Relaxed structures: Fd-3m ZnRh2O4(100) on P4/nmm SrHBr(001)

1 cell of ZnRh2O4(100) on 2 of SrHBr(001), with [01-1] along [110]; the film is strained by −0.9% and −0.9% in the plane and +1.1% along its normal. The learned potential PET-MAD placed the film on the substrate, for up to three pairs of terminations. DFT then relaxed up to 6 Å on each side of the interface, with the rest of the substrate held and the rest of the film rigid, and the same atoms of each slab alone.

The interface (12 Br, 12 H, 44 O, 22 Rh, 12 Sr and 11 Zn atoms), relaxed in r2SCAN+rVV10:
113
Lattice="4.2132 4.2132 0 -4.2132 4.2132 0 0 0 60.48" pbc="T T F"
Br -2.107 4.216 7.771
Br 2.106 4.216 7.771
Sr 0.001 2.108 9.047
Sr 0.001 6.322 9.047
H 0.002 0.003 10.384
H 2.102 2.108 10.383
H 0.002 4.216 10.384
H 2.102 6.321 10.383
Sr -2.113 4.215 11.734
Sr 2.1 4.215 11.734
Br 0 2.107 12.91
Br 0 6.32 12.91
Br -2.107 4.213 15.107
Br 2.107 4.213 15.107
Sr 0 2.107 16.269
Sr 0 6.32 16.269
H 0 0 17.63
H -2.107 2.107 17.63
H 2.107 2.107 17.63
H 0 4.213 17.63
Sr -2.107 4.213 18.991
Sr 2.107 4.213 18.991
Br 0 2.107 20.154
Br 0 6.32 20.154
Br -2.107 4.213 22.35
Br 2.107 4.213 22.35
Sr -0.006 2.102 23.502
Sr -0.015 6.317 23.51
H -2.1 2.134 24.862
H 2.064 2.088 24.857
H -0.035 4.196 24.878
H 0.006 8.413 24.895
Sr 2.067 4.248 26.179
Sr -2.104 4.209 26.289
Br -0.08 6.419 27.168
Br 0.034 2.016 27.527
O 1.882 4.521 28.624
Rh 0.02 4.722 28.914
O -1.793 4.262 28.998
Zn 3.063 4.846 30.004
Rh -2.021 4.048 30.911
O 0.018 4.068 30.896
O -1.916 6.034 31.016
Rh 0.067 6.075 30.98
O 0.15 8.159 31.033
O 2.115 6.211 31.062
Zn 1.16 2.931 32.058
O -2.148 4.002 32.984
O 0.108 6.287 33.031
Rh 2.14 6.188 33.101
Rh 0.037 8.296 33.099
O -0.05 1.901 33.213
O 2.213 4.157 33.21
Zn -1.043 5.135 34.163
O 2.197 6.126 35.143
O -0.044 8.376 35.145
Rh 0.023 1.984 35.246
Rh 2.129 4.091 35.247
O 0.089 4.019 35.349
O -2.151 6.27 35.351
Zn 1.077 7.25 36.322
O 0.094 2.054 37.294
O 2.056 4.024 37.294
Rh 0.022 4.093 37.397
Rh -2.084 6.199 37.397
O -2.013 4.161 37.5
O -0.051 6.132 37.501
Zn 3.183 5.145 38.471
O -0.044 4.163 39.445
O -2.017 6.126 39.444
Rh -2.084 4.091 39.547
Rh 0.023 6.197 39.546
O 0.089 8.232 39.65
O 2.062 6.27 39.651
Zn 1.077 3.037 40.622
O -2.158 4.024 41.594
O 0.095 6.267 41.594
Rh 2.129 6.199 41.697
Rh 0.022 8.306 41.697
O -0.05 1.919 41.801
O 2.201 4.161 41.8
Zn -1.03 5.145 42.771
O 2.197 6.126 43.744
O -0.044 8.376 43.745
Rh 0.023 1.984 43.846
Rh 2.129 4.091 43.847
O 0.089 4.019 43.95
O -2.151 6.27 43.951
Zn 1.077 7.25 44.922
O 0.094 2.054 45.895
O 2.056 4.024 45.894
Rh 0.022 4.093 45.997
Rh -2.084 6.199 45.997
O -2.013 4.161 46.1
O -0.051 6.132 46.101
Zn 3.173 5.154 47.077
O -0.061 4.17 48.036
O -2.02 6.128 48.036
Rh 0.02 6.197 48.14
Rh -2.092 4.089 48.15
O 2.053 6.28 48.235
O 0.107 8.222 48.225
Zn 0.949 2.941 49.19
O -2.228 3.987 50.226
O 0.047 6.246 50.164
O -0.121 1.848 50.317
O 2.154 4.104 50.344
Rh 2.099 6.148 50.335
Rh -0.076 8.291 50.291
Zn -1.312 5.309 51.233
O 2.096 5.752 52.211
Rh 2.434 3.951 52.335
O -1.651 6.366 52.696

The strained slab of Fd-3m ZnRh2O4(100) alone (44 O, 22 Rh and 11 Zn atoms), relaxed in r2SCAN+rVV10:
77
Lattice="4.2132 4.2132 0 -4.2132 4.2132 0 0 0 38.4" pbc="T T F"
O 1.87 4.522 7.155
Rh 0.057 4.373 7.469
O -1.76 4.035 7.606
Zn 2.967 4.764 8.605
O -0.004 4.059 9.444
Rh -2.063 4.013 9.477
Rh 0.019 6.044 9.55
O -1.971 5.995 9.55
O 0.107 8.129 9.612
O 2.078 6.177 9.658
Zn 1.142 2.882 10.643
O -2.188 3.984 11.583
O 0.075 6.258 11.58
Rh 2.106 6.168 11.682
Rh 0.001 8.271 11.675
O -0.085 1.878 11.792
O 2.171 4.129 11.783
Zn -1.076 5.111 12.746
O 4.136 4.14 13.725
O 2.164 6.103 13.723
Rh -0.01 1.961 13.826
Rh 2.097 4.068 13.827
O 2.03 2.034 13.931
O 0.056 3.997 13.93
Zn 1.045 7.227 14.902
O 0.062 2.031 15.874
O 2.023 4.002 15.874
Rh -0.011 4.07 15.977
Rh -2.117 6.177 15.977
O -2.045 4.138 16.08
O -0.083 6.109 16.081
Zn 3.151 5.122 17.051
O -0.077 4.14 18.025
O -2.049 6.103 18.024
Rh -2.116 4.068 18.127
Rh -0.01 6.175 18.126
O 2.03 6.247 18.231
O 0.056 8.21 18.23
Zn 1.044 3.014 19.202
O -2.19 4.002 20.174
O 0.062 6.244 20.174
Rh 2.097 6.177 20.277
Rh -0.011 8.283 20.277
O -0.083 1.896 20.381
O 2.168 4.138 20.38
Zn -1.063 5.122 21.351
O 4.136 4.14 22.325
O 2.164 6.103 22.324
Rh -0.01 1.961 22.426
Rh 2.097 4.068 22.427
O 2.03 2.034 22.531
O 0.056 3.997 22.53
Zn 1.045 7.227 23.502
O 0.062 2.031 24.475
O 2.023 4.002 24.474
Rh -0.011 4.07 24.577
Rh -2.117 6.177 24.577
O -2.045 4.138 24.68
O -0.083 6.109 24.681
Zn 3.14 5.132 25.657
O -0.093 4.147 26.616
O -2.053 6.105 26.616
Rh -2.125 4.066 26.73
Rh -0.012 6.174 26.72
O 2.02 6.257 26.815
O 0.075 8.199 26.805
Zn 0.917 2.918 27.77
O 0.015 6.224 28.744
O -2.261 3.964 28.806
O -0.154 1.825 28.898
O 2.122 4.081 28.924
Rh 2.067 6.125 28.915
Rh -0.108 8.268 28.871
Zn -1.345 5.287 29.813
O 2.063 5.729 30.791
Rh 2.401 3.928 30.915
O -1.683 6.343 31.276
